Relaxed structures from a DFT study of Hf in place of Zr at the 180° domain wall on (110) in polar orthorhombic (Pca21) Hf0.5Zr0.5O2

They can include metastable forms and reference structures, such as a clean host or a free molecule. Learned potentials proposed many of the starting structures, and made any amorphous part.

The defect with the wall at one place (Hf37O144Zr35), relaxed in r2SCAN+rVV10:
216
Lattice="10.1258 0 0 5.0629 7.2776 0 0.0004 -2.2373 32.5797" pbc="T T T"
O 2.201 2.006 0.043
O 7.264 2.006 0.043
Zr 7.654 3.932 0.724
Zr 12.717 3.932 0.724
Zr 2.403 0.144 0.837
Zr 7.465 0.144 0.837
O 4.565 2.889 1.028
O 9.628 2.888 1.028
O 6.293 5.62 1.02
O 11.356 5.62 1.02
O 8.836 5.658 1.115
O 13.898 5.658 1.114
O 3.733 0.571 2.461
O 8.796 0.571 2.461
O 6.973 3.265 2.523
O 12.036 3.265 2.523
O 1.193 0.599 2.634
O 6.256 0.599 2.634
Hf 5.018 6.085 2.75
Hf 10.081 6.085 2.75
Hf 5.042 2.304 2.903
Hf 10.105 2.304 2.903
O 4.415 4.245 3.402
O 9.478 4.245 3.402
O 6.91 5.748 3.754
O 11.973 5.748 3.754
Zr 2.499 0.445 4.333
Zr 7.562 0.445 4.332
Zr 7.574 3.958 4.45
Zr 12.637 3.958 4.45
O 3.78 2.113 4.63
O 8.843 2.113 4.63
O 6.298 2.23 4.713
O 11.36 2.23 4.713
O 9.416 6.65 4.665
O 14.479 6.65 4.665
O 3.776 4.301 6.125
O 8.839 4.301 6.125
O 1.808 -0.168 6.163
O 6.871 -0.168 6.163
O 6.291 4.423 6.2
O 11.353 4.423 6.2
Hf 5.04 2.582 6.382
Hf 10.103 2.582 6.382
Hf 5.023 6.087 6.512
Hf 10.086 6.087 6.512
O 4.384 0.773 7.033
O 9.447 0.773 7.033
O 6.93 2.275 7.382
O 11.993 2.275 7.382
Zr 7.559 4.226 7.937
Zr 12.622 4.227 7.937
Zr 2.469 0.454 8.087
Zr 7.532 0.454 8.087
O 8.787 5.937 8.198
O 13.85 5.937 8.198
O 4.452 3.226 8.303
O 9.515 3.226 8.303
O 6.235 5.958 8.386
O 11.298 5.958 8.386
O 1.206 0.879 9.721
O 6.269 0.878 9.721
O 3.757 0.926 9.821
O 8.82 0.926 9.821
O 7.08 3.586 9.797
O 12.143 3.586 9.796
Hf 9.969 6.4 9.995
Hf 15.032 6.401 9.995
Hf 5.108 2.603 10.123
Hf 10.171 2.602 10.123
O 4.74 4.527 10.747
O 9.803 4.527 10.747
O 7.91 6.119 10.882
O 12.973 6.119 10.882
Zr 2.461 0.766 11.567
Zr 7.523 0.766 11.567
Zr 7.712 4.257 11.678
Zr 12.775 4.257 11.678
O 0.484 -0.273 11.869
O 5.546 -0.273 11.87
O 3.821 2.456 11.861
O 8.884 2.455 11.862
O 6.342 2.493 11.955
O 11.405 2.493 11.955
O 6.378 4.686 13.299
O 11.441 4.685 13.299
O 3.141 0.101 13.368
O 8.204 0.101 13.368
O 8.92 4.713 13.479
O 13.983 4.713 13.479
Hf 5.097 2.922 13.591
Hf 10.16 2.921 13.592
Hf 5.069 -0.858 13.745
Hf 10.132 -0.857 13.744
O 5.704 1.081 14.244
O 10.767 1.081 14.244
O 3.213 2.579 14.604
O 8.275 2.579 14.604
Zr 7.612 4.561 15.176
Zr 12.675 4.561 15.175
Zr 2.536 0.798 15.299
Zr 7.599 0.798 15.299
O 1.269 -1.049 15.471
O 6.332 -1.05 15.471
O 5.764 3.478 15.503
O 10.826 3.479 15.504
O 3.816 -0.922 15.564
O 8.879 -0.922 15.564
O 6.334 1.135 16.976
O 11.397 1.136 16.975
O 8.306 3.959 16.989
O 13.368 3.959 16.989
O 3.818 1.252 17.086
O 8.881 1.252 17.086
Hf 5.082 -0.582 17.227
Hf 10.146 -0.582 17.226
Hf 5.082 2.929 17.354
Hf 10.145 2.929 17.354
O 5.761 4.876 17.843
O 10.822 4.876 17.846
O 3.243 -0.901 18.275
O 8.308 -0.901 18.276
Zr 2.552 1.066 18.815
Zr 7.615 1.066 18.815
Zr 7.613 4.586 18.934
Zr 12.677 4.587 18.935
O 6.338 2.744 19.076
O 11.401 2.745 19.077
O 5.77 -0.023 19.156
O 10.833 -0.022 19.155
O 3.824 2.872 19.19
O 8.888 2.87 19.191
O 3.254 0.483 20.631
O 8.315 0.478 20.632
O 6.34 4.913 20.603
O 11.41 4.914 20.612
O 8.889 5.04 20.723
O 13.947 5.04 20.73
Hf 5.084 3.204 20.86
Hf 10.151 3.205 20.86
Hf 5.088 -0.561 20.994
Hf 10.148 -0.562 20.991
O 5.771 1.391 21.479
O 10.832 1.392 21.476
O 3.247 2.898 21.911
O 8.32 2.889 21.911
Zr 7.617 4.854 22.448
Hf 12.677 4.853 22.439
Zr 2.555 1.102 22.57
Zr 7.62 1.096 22.571
O 6.347 -0.755 22.71
O 1.278 -0.743 22.706
O 3.827 -0.617 22.827
O 8.883 -0.632 22.828
O 5.778 3.766 22.787
O 10.853 3.771 22.79
O 6.344 1.423 24.24
O 11.407 1.423 24.241
O 8.319 4.267 24.26
O 13.375 4.276 24.253
O 3.826 1.553 24.352
O 8.891 1.551 24.35
Hf 5.088 -0.285 24.493
Hf 10.148 -0.286 24.491
Hf 5.084 3.23 24.62
Hf 10.154 3.227 24.621
O 5.769 5.182 25.105
O 10.826 5.182 25.113
O 3.245 -0.594 25.535
O 8.308 -0.591 25.537
Zr 2.557 1.363 26.081
Zr 7.62 1.365 26.081
Zr 7.622 4.883 26.197
Zr 12.684 4.884 26.192
O 6.341 3.045 26.338
O 11.405 3.043 26.339
O 5.77 0.287 26.426
O 10.833 0.285 26.425
O 3.824 3.161 26.449
O 8.888 3.157 26.453
O 3.255 0.765 27.912
O 8.316 0.765 27.913
O 6.345 5.215 27.863
O 11.408 5.215 27.863
O 8.893 5.348 27.948
O 13.956 5.348 27.947
Hf 5.078 3.506 28.123
Hf 10.142 3.506 28.123
Hf 5.095 -0.266 28.257
Hf 10.157 -0.266 28.256
O 5.744 1.704 28.771
O 10.807 1.704 28.771
O 8.257 3.201 29.126
O 13.32 3.201 29.125
Zr 7.62 5.151 29.68
Zr 12.683 5.151 29.679
Zr 2.586 1.38 29.83
Zr 7.649 1.38 29.83
O 1.329 -0.416 29.937
O 6.392 -0.416 29.937
O 5.665 4.153 30.043
O 10.728 4.153 30.044
O 3.879 -0.394 30.133
O 8.942 -0.394 30.133
O 3.846 1.805 31.462
O 8.909 1.805 31.462
O 8.098 4.512 31.537
O 13.161 4.512 31.537
O 6.357 1.852 31.561
O 11.421 1.852 31.56
Hf 5.209 0.048 31.736
Hf 10.272 0.048 31.736
Hf 5.007 3.528 31.861
Hf 10.07 3.528 31.862
O 0.315 -1.827 32.485
O 5.378 -1.827 32.485

The defect with the wall at one place (Hf37O144Zr35), relaxed in r2SCAN+rVV10:
216
Lattice="10.1258 0 0 5.0629 7.2776 0 0.0004 -2.2373 32.5797" pbc="T T T"
O 2.264 2.009 0.037
O 7.327 2.009 0.037
Zr 7.713 3.934 0.722
Zr 12.776 3.934 0.722
Zr 2.463 0.147 0.832
Zr 7.525 0.147 0.832
O 4.628 2.894 1.024
O 9.691 2.895 1.024
O 6.353 5.623 1.016
O 11.416 5.623 1.016
O 8.895 5.66 1.109
O 13.957 5.66 1.109
O 3.796 0.575 2.453
O 8.859 0.575 2.453
O 7.034 3.267 2.522
O 12.097 3.267 2.522
O 1.254 0.602 2.633
O 6.317 0.602 2.634
Hf 5.078 6.088 2.746
Hf 10.141 6.088 2.746
Hf 5.105 2.309 2.899
Hf 10.168 2.309 2.898
O 4.471 4.248 3.398
O 9.533 4.248 3.398
O 6.962 5.745 3.757
O 12.025 5.745 3.757
Zr 7.625 0.45 4.329
Zr 2.562 0.45 4.329
Zr 7.638 3.965 4.453
Zr 12.701 3.965 4.453
O 3.842 2.117 4.625
O 8.905 2.117 4.624
O 6.359 2.245 4.717
O 11.421 2.245 4.717
O 9.474 6.646 4.657
O 14.536 6.645 4.656
O 1.87 -0.152 6.142
O 6.932 -0.153 6.142
O 3.841 4.301 6.128
O 8.903 4.302 6.128
O 6.356 4.418 6.24
O 11.419 4.418 6.239
Hf 5.092 2.584 6.38
Hf 10.154 2.584 6.38
Hf 5.092 6.095 6.507
Hf 10.155 6.095 6.507
O 4.414 0.765 6.999
O 9.476 0.765 6.996
O 6.931 2.265 7.427
O 11.992 2.265 7.429
Zr 7.622 4.232 7.968
Zr 12.685 4.232 7.968
Zr 2.56 0.475 8.086
Zr 7.624 0.474 8.087
O 8.899 5.911 8.229
O 13.962 5.91 8.228
O 4.404 3.143 8.309
O 9.466 3.144 8.308
O 6.35 6.038 8.343
O 11.412 6.036 8.344
O 3.826 0.802 9.764
O 8.896 0.801 9.756
O 6.92 3.648 9.784
O 11.985 3.645 9.784
O 1.289 0.929 9.884
O 6.347 0.929 9.876
Hf 5.09 6.37 10.013
Hf 10.148 6.37 10.013
Hf 5.086 2.605 10.146
Hf 10.152 2.602 10.144
O 4.404 4.557 10.631
O 9.467 4.558 10.629
O 6.927 6.064 11.062
O 11.98 6.054 11.063
Hf 2.559 0.741 11.592
Zr 7.618 0.742 11.6
Zr 7.619 4.267 11.722
Zr 12.68 4.261 11.724
O 4.384 -0.34 11.942
O 9.46 -0.346 11.939
O 3.826 2.412 11.862
O 8.895 2.423 11.858
O 6.346 2.548 11.98
O 11.416 2.535 11.98
O 1.862 0.165 13.405
O 6.918 0.155 13.413
O 8.893 4.589 13.394
O 13.956 4.589 13.393
O 6.348 4.719 13.505
O 11.409 4.718 13.503
Hf 5.087 2.881 13.645
Hf 10.153 2.88 13.643
Hf 5.082 -0.885 13.773
Hf 10.153 -0.882 13.773
O 4.411 1.07 14.264
O 9.468 1.071 14.258
O 6.929 2.572 14.688
O 11.992 2.575 14.69
Zr 7.617 4.529 15.235
Zr 12.68 4.532 15.234
Zr 2.554 0.773 15.345
Zr 7.615 0.772 15.35
O 8.895 6.209 15.492
O 13.959 6.211 15.491
O 1.287 -0.95 15.603
O 6.349 -0.955 15.605
O 4.403 3.453 15.579
O 9.466 3.451 15.578
O 3.829 1.104 17.017
O 8.892 1.103 17.017
O 6.344 1.237 17.102
O 11.407 1.237 17.101
O 6.919 3.932 17.066
O 11.983 3.932 17.067
Hf 5.096 -0.606 17.277
Hf 10.16 -0.606 17.276
Hf 5.079 2.9 17.411
Hf 10.143 2.9 17.41
O 4.43 4.87 17.924
O 9.493 4.87 17.924
O 1.917 -0.91 18.28
O 6.98 -0.91 18.28
Zr 2.554 1.04 18.834
Zr 7.617 1.04 18.834
Zr 7.588 4.546 18.985
Zr 12.652 4.547 18.985
O 3.782 2.751 19.092
O 8.845 2.751 19.091
O 4.509 0.041 19.198
O 9.572 0.041 19.198
O 6.295 2.772 19.287
O 11.358 2.773 19.287
O 6.328 4.972 20.617
O 11.391 4.972 20.617
O 2.076 0.401 20.692
O 7.139 0.401 20.692
O 8.88 5.019 20.715
O 13.942 5.019 20.715
Hf 4.965 3.215 20.891
Hf 10.028 3.215 20.891
Hf 5.167 -0.583 21.017
Hf 10.23 -0.583 21.017
O 4.798 1.34 21.641
O 9.86 1.34 21.64
O 7.973 2.935 21.777
O 13.036 2.935 21.778
Zr 7.582 4.861 22.46
Zr 12.646 4.861 22.46
Zr 2.708 1.073 22.573
Zr 7.771 1.073 22.573
O 1.338 -0.69 22.85
O 3.88 -0.729 22.755
O 6.401 -0.69 22.85
O 8.943 -0.728 22.755
O 5.609 3.818 22.764
O 10.672 3.818 22.763
O 6.441 1.501 24.197
O 11.504 1.501 24.197
O 8.265 4.194 24.258
O 13.328 4.195 24.258
O 3.918 1.529 24.369
O 8.981 1.529 24.369
Hf 5.156 -0.263 24.486
Hf 10.219 -0.263 24.486
Hf 5.132 3.234 24.639
Hf 10.195 3.234 24.639
O 5.76 5.175 25.138
O 10.822 5.175 25.138
O 3.265 -0.6 25.49
O 8.327 -0.6 25.49
Zr 2.612 1.375 26.069
Zr 7.675 1.375 26.068
Zr 7.663 4.887 26.186
Zr 12.726 4.887 26.186
O 5.82 0.302 26.4
O 10.883 0.302 26.4
O 6.394 3.043 26.365
O 11.457 3.043 26.366
O 3.877 3.159 26.448
O 8.94 3.159 26.449
O 3.303 0.762 27.898
O 8.366 0.762 27.898
O 6.398 5.231 27.861
O 11.461 5.231 27.861
O 8.947 5.353 27.936
O 14.009 5.353 27.935
Hf 5.134 3.512 28.118
Hf 10.197 3.512 28.118
Hf 5.151 -0.26 28.248
Hf 10.214 -0.26 28.248
O 5.79 1.703 28.769
O 10.853 1.703 28.769
O 8.307 3.205 29.117
O 13.369 3.205 29.117
Zr 7.678 5.156 29.672
Zr 12.741 5.156 29.672
Zr 2.642 1.384 29.822
Zr 7.705 1.384 29.822
O 1.386 -0.411 29.933
O 6.449 -0.411 29.933
O 5.722 4.156 30.038
O 10.785 4.156 30.038
O 3.939 -0.389 30.121
O 9.002 -0.389 30.121
O 3.905 1.808 31.456
O 8.968 1.808 31.456
O 8.157 4.516 31.531
O 13.22 4.516 31.531
O 6.417 1.856 31.555
O 11.48 1.856 31.555
Hf 5.268 0.053 31.729
Hf 10.331 0.053 31.729
Hf 5.066 3.532 31.858
Hf 10.129 3.532 31.858
O 0.372 -1.821 32.481
O 5.435 -1.822 32.482

The defect with the wall at one place (Hf37O144Zr35), relaxed in r2SCAN+rVV10:
216
Lattice="10.1258 0 0 5.0629 7.2776 0 0.0004 -2.2373 32.5797" pbc="T T T"
O 2.203 2.004 0.048
O 7.266 2.004 0.048
Zr 7.655 3.93 0.729
Zr 12.718 3.93 0.729
Zr 2.402 0.142 0.842
Zr 7.466 0.142 0.842
O 4.566 2.887 1.033
O 9.629 2.888 1.033
O 6.294 5.618 1.025
O 11.357 5.618 1.025
O 8.836 5.656 1.119
O 13.899 5.656 1.119
O 3.733 0.57 2.466
O 8.796 0.57 2.466
O 6.973 3.264 2.528
O 12.036 3.264 2.528
O 1.193 0.598 2.639
O 6.256 0.598 2.639
Hf 5.018 6.084 2.755
Hf 10.081 6.084 2.755
Hf 5.043 2.303 2.908
Hf 10.105 2.303 2.908
O 4.415 4.244 3.408
O 9.478 4.244 3.408
O 6.909 5.747 3.76
O 11.972 5.747 3.76
Zr 2.499 0.445 4.337
Zr 7.562 0.445 4.337
Zr 7.574 3.957 4.455
Zr 12.637 3.957 4.455
O 3.781 2.112 4.634
O 8.844 2.112 4.634
O 6.298 2.229 4.717
O 11.361 2.229 4.717
O 9.416 6.649 4.669
O 14.479 6.649 4.669
O 3.777 4.3 6.128
O 8.84 4.3 6.128
O 1.808 -0.167 6.165
O 6.871 -0.168 6.166
O 6.291 4.422 6.203
O 11.354 4.422 6.203
Hf 5.04 2.582 6.386
Hf 10.103 2.581 6.386
Hf 5.024 6.087 6.515
Hf 10.087 6.087 6.515
O 4.384 0.773 7.036
O 9.447 0.773 7.037
O 6.93 2.275 7.384
O 11.993 2.275 7.385
Zr 7.56 4.226 7.938
Zr 12.623 4.227 7.938
Zr 2.47 0.454 8.088
Zr 7.533 0.454 8.089
O 8.789 5.936 8.199
O 13.852 5.936 8.199
O 4.453 3.227 8.305
O 9.516 3.227 8.305
O 6.236 5.958 8.387
O 11.299 5.958 8.387
O 1.207 0.879 9.72
O 6.27 0.879 9.72
O 3.758 0.926 9.82
O 8.821 0.927 9.82
O 7.08 3.588 9.796
O 12.142 3.588 9.796
Hf 9.969 6.4 9.995
Hf 15.033 6.401 9.995
Hf 5.108 2.602 10.122
Hf 10.171 2.603 10.123
O 4.74 4.526 10.747
O 9.8 4.526 10.747
O 7.912 6.121 10.882
O 12.977 6.121 10.882
Zr 2.46 0.769 11.564
Zr 7.523 0.77 11.564
Zr 7.71 4.259 11.676
Zr 12.773 4.259 11.676
O 0.484 -0.273 11.868
O 5.547 -0.272 11.867
O 3.819 2.458 11.859
O 8.882 2.458 11.858
O 6.34 2.495 11.954
O 11.403 2.493 11.954
O 6.383 4.688 13.302
O 11.439 4.687 13.293
O 3.138 0.102 13.364
O 8.203 0.106 13.364
O 8.915 4.714 13.482
O 13.983 4.715 13.476
Hf 5.096 2.924 13.59
Hf 10.156 2.924 13.589
Hf 5.066 -0.857 13.741
Hf 10.132 -0.855 13.743
O 5.698 1.083 14.243
O 10.763 1.082 14.244
O 3.215 2.58 14.601
O 8.268 2.59 14.6
Hf 7.607 4.562 15.16
Zr 12.673 4.564 15.17
Zr 2.535 0.798 15.294
Zr 7.597 0.804 15.293
O 1.273 -1.058 15.468
O 6.33 -1.047 15.463
O 5.777 3.486 15.498
O 10.827 3.48 15.496
O 3.808 -0.934 15.556
O 8.877 -0.918 15.556
O 6.33 1.136 16.967
O 11.393 1.137 16.966
O 8.297 3.969 16.972
O 13.368 3.96 16.98
O 3.816 1.252 17.075
O 8.877 1.254 17.076
Hf 5.077 -0.581 17.217
Hf 10.143 -0.581 17.219
Hf 5.081 2.931 17.344
Hf 10.137 2.934 17.343
O 5.75 4.877 17.842
O 10.82 4.878 17.834
O 3.239 -0.897 18.266
O 8.301 -0.899 18.264
Zr 2.548 1.069 18.806
Zr 7.611 1.066 18.806
Zr 7.609 4.589 18.921
Zr 12.674 4.588 18.925
O 5.766 -0.021 19.146
O 10.829 -0.019 19.147
O 6.335 2.745 19.065
O 11.396 2.747 19.064
O 3.82 2.87 19.181
O 8.882 2.873 19.178
O 3.248 0.479 20.623
O 8.313 0.479 20.623
O 6.339 4.915 20.597
O 11.402 4.915 20.597
O 8.885 5.041 20.713
O 13.948 5.041 20.714
Hf 5.084 3.206 20.849
Hf 10.146 3.205 20.848
Hf 5.083 -0.56 20.983
Hf 10.147 -0.56 20.983
O 5.77 1.393 21.466
O 10.833 1.394 21.466
O 3.25 2.89 21.899
O 8.312 2.89 21.898
Zr 7.616 4.854 22.441
Zr 12.679 4.854 22.442
Zr 2.554 1.1 22.563
Zr 7.617 1.099 22.563
O 1.277 -0.742 22.701
O 6.34 -0.742 22.701
O 3.824 -0.619 22.822
O 8.887 -0.619 22.822
O 5.773 3.767 22.781
O 10.835 3.767 22.781
O 6.345 1.424 24.238
O 11.408 1.424 24.238
O 3.827 1.553 24.349
O 8.89 1.553 24.348
O 8.316 4.266 24.257
O 13.38 4.266 24.257
Hf 5.086 -0.284 24.488
Hf 10.149 -0.284 24.488
Hf 5.09 3.227 24.619
Hf 10.153 3.227 24.619
O 5.769 5.182 25.102
O 10.832 5.182 25.102
O 3.246 -0.594 25.533
O 8.308 -0.594 25.533
Zr 2.559 1.363 26.08
Zr 7.622 1.363 26.08
Zr 7.622 4.883 26.195
Zr 12.685 4.883 26.195
O 6.343 3.044 26.339
O 11.406 3.044 26.339
O 5.771 0.286 26.424
O 10.834 0.286 26.424
O 3.827 3.158 26.452
O 8.89 3.158 26.452
O 3.255 0.764 27.914
O 8.318 0.764 27.914
O 6.347 5.215 27.864
O 11.409 5.215 27.864
O 8.894 5.347 27.948
O 13.957 5.348 27.948
Hf 5.08 3.505 28.124
Hf 10.143 3.505 28.124
Hf 5.097 -0.266 28.258
Hf 10.16 -0.267 28.258
O 5.745 1.703 28.772
O 10.809 1.703 28.772
O 8.258 3.201 29.128
O 13.321 3.201 29.128
Zr 7.622 5.15 29.683
Zr 12.685 5.15 29.683
Zr 2.587 1.379 29.833
Zr 7.65 1.379 29.833
O 1.33 -0.416 29.94
O 6.393 -0.416 29.94
O 5.667 4.151 30.047
O 10.73 4.151 30.046
O 3.881 -0.395 30.136
O 8.944 -0.395 30.136
O 3.848 1.804 31.466
O 8.911 1.804 31.466
O 8.099 4.511 31.541
O 13.162 4.51 31.541
O 6.359 1.851 31.564
O 11.422 1.851 31.564
Hf 5.211 0.048 31.74
Hf 10.273 0.047 31.74
Hf 5.009 3.528 31.866
Hf 10.072 3.528 31.866
O 0.314 -1.827 32.491
O 5.377 -1.827 32.491

The defect with the wall at one place (Hf37O144Zr35), relaxed in r2SCAN+rVV10:
216
Lattice="10.1258 0 0 5.0629 7.2776 0 0.0004 -2.2373 32.5797" pbc="T T T"
O 2.205 2.005 0.048
O 7.268 2.005 0.047
Zr 7.656 3.93 0.731
Zr 12.719 3.93 0.731
Zr 2.405 0.143 0.841
Zr 7.467 0.143 0.841
O 4.569 2.89 1.033
O 9.632 2.89 1.033
O 6.295 5.619 1.024
O 11.358 5.619 1.024
O 8.837 5.656 1.118
O 13.9 5.656 1.118
O 3.738 0.572 2.461
O 8.8 0.572 2.461
O 6.975 3.264 2.53
O 12.038 3.264 2.53
O 1.196 0.599 2.641
O 6.258 0.599 2.641
Hf 5.019 6.085 2.753
Hf 10.082 6.085 2.754
Hf 5.046 2.306 2.907
Hf 10.109 2.306 2.907
O 4.412 4.245 3.408
O 9.474 4.245 3.408
O 6.903 5.742 3.764
O 11.966 5.742 3.764
Zr 2.503 0.447 4.335
Zr 7.566 0.447 4.335
Zr 7.578 3.962 4.46
Zr 12.641 3.962 4.46
O 3.782 2.115 4.633
O 8.845 2.115 4.633
O 6.298 2.241 4.724
O 11.361 2.241 4.724
O 9.413 6.642 4.664
O 14.476 6.642 4.663
O 1.809 -0.155 6.146
O 6.872 -0.155 6.146
O 3.777 4.298 6.139
O 8.84 4.298 6.139
O 6.295 4.416 6.241
O 11.358 4.416 6.241
Hf 5.032 2.582 6.386
Hf 10.095 2.582 6.387
Hf 5.03 6.091 6.514
Hf 10.093 6.091 6.514
O 4.359 0.763 7.005
O 9.422 0.763 7.004
O 6.879 2.268 7.426
O 11.942 2.268 7.427
Zr 7.559 4.228 7.973
Zr 12.623 4.228 7.973
Zr 2.498 0.468 8.088
Zr 7.56 0.468 8.088
O 8.838 5.907 8.236
O 13.901 5.907 8.235
O 4.348 3.149 8.319
O 9.411 3.15 8.319
O 6.29 6.021 8.341
O 11.352 6.021 8.341
O 3.77 0.801 9.757
O 8.833 0.801 9.756
O 1.223 0.932 9.84
O 6.286 0.933 9.841
O 6.862 3.628 9.806
O 11.925 3.627 9.806
Hf 5.037 6.368 10.016
Hf 10.101 6.368 10.017
Hf 5.021 2.597 10.151
Hf 10.084 2.597 10.151
O 4.373 4.566 10.666
O 9.436 4.566 10.668
O 6.921 6.064 11.02
O 11.986 6.064 11.017
Zr 2.495 0.736 11.573
Zr 7.558 0.736 11.573
Zr 7.529 4.243 11.724
Zr 12.593 4.242 11.724
O 3.724 2.447 11.833
O 8.785 2.447 11.831
O 4.449 -0.263 11.938
O 9.512 -0.263 11.937
O 6.235 2.471 12.028
O 11.298 2.469 12.027
O 2.015 0.098 13.432
O 7.078 0.098 13.43
O 6.274 4.669 13.363
O 11.329 4.668 13.355
O 8.815 4.715 13.463
O 13.884 4.714 13.455
Hf 4.907 2.91 13.634
Hf 9.965 2.913 13.632
Hf 0.044 -0.886 13.757
Hf 5.104 -0.888 13.758
O 4.741 1.036 14.387
O 9.802 1.036 14.381
O 2.857 2.631 14.52
O 7.915 2.637 14.521
Hf 7.516 4.559 15.189
Zr 12.584 4.559 15.2
Zr 2.646 0.768 15.312
Zr 7.708 0.774 15.31
O 3.811 -1.041 15.491
O 8.88 -1.03 15.492
O 5.567 3.522 15.504
O 10.616 3.513 15.501
O 1.28 -1.01 15.591
O 6.337 -0.997 15.586
O 6.375 1.196 16.929
O 11.437 1.196 16.927
O 8.196 3.901 16.987
O 13.27 3.892 16.996
O 3.854 1.226 17.109
O 8.916 1.225 17.109
Hf 5.091 -0.567 17.221
Hf 10.156 -0.568 17.222
Hf 5.069 2.933 17.374
Hf 10.125 2.935 17.372
O 5.693 4.871 17.883
O 10.764 4.871 17.872
O 3.209 -0.906 18.233
O 8.271 -0.908 18.232
Zr 2.546 1.074 18.805
Zr 7.608 1.072 18.805
Zr 7.595 4.589 18.922
Zr 12.66 4.587 18.927
O 5.76 -0.009 19.131
O 10.822 -0.006 19.132
O 6.329 2.739 19.099
O 11.391 2.741 19.097
O 3.812 2.867 19.193
O 8.874 2.871 19.188
O 3.239 0.47 20.618
O 8.304 0.471 20.617
O 6.332 4.926 20.603
O 11.395 4.925 20.602
O 8.88 5.042 20.711
O 13.942 5.042 20.713
Hf 5.081 3.208 20.854
Hf 10.142 3.208 20.853
Hf 5.08 -0.559 20.982
Hf 10.144 -0.559 20.982
O 5.758 1.389 21.472
O 10.821 1.389 21.472
O 3.242 2.889 21.901
O 8.304 2.889 21.899
Zr 7.614 4.856 22.44
Zr 12.676 4.855 22.442
Zr 2.549 1.099 22.563
Zr 7.613 1.099 22.563
O 1.274 -0.743 22.704
O 6.337 -0.743 22.703
O 3.824 -0.619 22.818
O 8.887 -0.618 22.818
O 5.77 3.767 22.783
O 10.832 3.767 22.782
O 6.343 1.425 24.238
O 11.406 1.425 24.238
O 3.825 1.552 24.348
O 8.888 1.552 24.347
O 8.315 4.267 24.257
O 13.378 4.267 24.257
Hf 5.084 -0.284 24.487
Hf 10.147 -0.284 24.487
Hf 5.087 3.227 24.62
Hf 10.15 3.227 24.62
O 5.767 5.182 25.104
O 10.83 5.182 25.103
O 3.244 -0.594 25.532
O 8.306 -0.594 25.532
Zr 2.557 1.363 26.08
Zr 7.62 1.363 26.08
Zr 7.621 4.883 26.195
Zr 12.684 4.883 26.195
O 6.342 3.044 26.339
O 11.405 3.044 26.339
O 5.77 0.286 26.424
O 10.832 0.286 26.424
O 3.825 3.158 26.452
O 8.888 3.157 26.452
O 3.254 0.764 27.913
O 8.317 0.764 27.913
O 6.346 5.215 27.864
O 11.409 5.215 27.864
O 8.894 5.348 27.948
O 13.957 5.348 27.948
Hf 5.079 3.505 28.124
Hf 10.142 3.505 28.123
Hf 5.096 -0.266 28.257
Hf 10.159 -0.266 28.257
O 5.745 1.703 28.772
O 10.808 1.703 28.772
O 8.258 3.201 29.128
O 13.321 3.201 29.128
Zr 7.622 5.15 29.682
Zr 12.684 5.15 29.682
Zr 2.587 1.379 29.833
Zr 7.65 1.38 29.833
O 1.33 -0.416 29.94
O 6.393 -0.416 29.94
O 5.667 4.151 30.046
O 10.73 4.151 30.046
O 3.881 -0.394 30.135
O 8.944 -0.394 30.135
O 3.848 1.805 31.466
O 8.911 1.805 31.466
O 8.1 4.512 31.54
O 13.163 4.512 31.54
O 6.36 1.851 31.564
O 11.423 1.851 31.564
Hf 5.211 0.048 31.739
Hf 10.274 0.048 31.739
Hf 5.01 3.528 31.865
Hf 10.072 3.528 31.866
O 0.315 -1.826 32.49
O 5.379 -1.826 32.49
